Relaxed point defects in Zr4N (Cmce)

Each is one defect in a periodic cell, named by the atoms that it adds and removes. Nearby atoms may have rearranged, and its site needn't be the most stable one. Unless it was free, the lattice is the bulk crystal's, which may come from another functional.

One interstitial Se atom (N16SeZr64), relaxed in r2SCAN with the lattice free:
81
Lattice="6.4914 0.0189 -10.5557 -0.0017 -0.063 21.1103 0.0217 -11.5819 10.5891" pbc="T T T"
Zr 6.49 -3.847 -6.724
Zr 4.858 -0.848 -6.583
N 6.49 -5.792 -2.67
N 3.246 -0.017 -2.633
Zr 4.827 -6.596 -1.379
Zr 6.486 -3.88 -1.439
Zr 1.618 -0.862 -1.355
Zr 4.858 -0.846 -1.293
Zr 3.238 -3.847 -1.234
Zr 6.355 -7.573 1.235
Zr 4.834 -4.907 1.277
Zr 3.281 -1.969 1.44
N 6.466 -5.78 2.6
N 3.283 -0.037 2.654
Zr 6.468 -3.848 3.814
Zr 3.271 -9.657 3.884
Zr 4.824 -6.606 3.921
Zr 1.607 -6.628 3.953
Zr 1.616 -0.897 3.962
Zr 4.914 -0.911 3.978
Zr 3.225 -3.875 4.063
Zr 6.402 -9.694 4.247
N 3.24 -5.801 5.26
N 0.001 -0.07 5.311
Zr 3.263 -7.74 6.46
Zr 4.891 -4.971 6.547
Zr 0.012 -1.962 6.506
Zr 1.635 -4.974 6.585
Zr 4.898 -10.786 6.677
Zr 6.493 -7.719 6.686
Zr 3.263 -1.937 6.693
Zr 6.486 -3.883 9.099
Zr 3.277 -9.68 9.157
Zr 1.622 -6.635 9.199
Zr 4.872 -6.613 9.167
Zr 1.623 -0.862 9.225
Zr 0.032 -9.678 9.345
Zr 3.245 -3.874 9.304
Zr 4.858 -0.879 9.256
Zr 6.508 -9.659 9.383
N 3.256 -5.766 10.499
N 0.017 -0.036 10.55
Zr 3.368 -7.705 11.597
Zr 0.033 -1.961 11.747
Zr 1.717 -10.87 11.833
Zr 4.891 -4.969 11.837
Zr 1.642 -4.939 11.848
Zr 6.491 -1.989 11.761
Zr 4.947 -10.793 11.922
Zr 6.499 -7.742 11.959
Zr 3.258 -1.971 11.978
Se 1.639 -8.709 13.2
N 6.489 -5.832 13.182
N 3.258 -0.048 13.183
Zr 4.865 -6.653 14.472
Zr 1.637 -0.896 14.498
Zr 3.415 -9.827 14.609
Zr 1.561 -6.548 14.566
Zr 3.255 -3.892 14.604
N 3.251 -5.824 15.829
N 0.036 -0.072 15.837
Zr 0.019 -1.989 17.044
Zr 3.247 -7.74 17.054
Zr 4.889 -5.002 17.108
Zr 1.657 -10.784 17.2
Zr 4.944 -10.804 17.222
Zr 6.478 -7.768 17.231
Zr 1.639 -4.974 17.165
Zr 3.26 -1.997 17.265
N 0.011 -5.819 18.443
N 3.28 -11.607 18.513
Zr 3.29 -9.694 19.722
Zr 1.609 -6.665 19.775
N 3.219 -5.828 21.083
N 0.004 -0.075 21.091
Zr 3.218 -7.755 22.288
Zr 1.672 -10.79 22.446
Zr 1.618 -5.003 22.422
Zr 4.904 -10.809 22.482
Zr 0.059 -9.726 25.221
Zr 1.668 -10.816 27.734
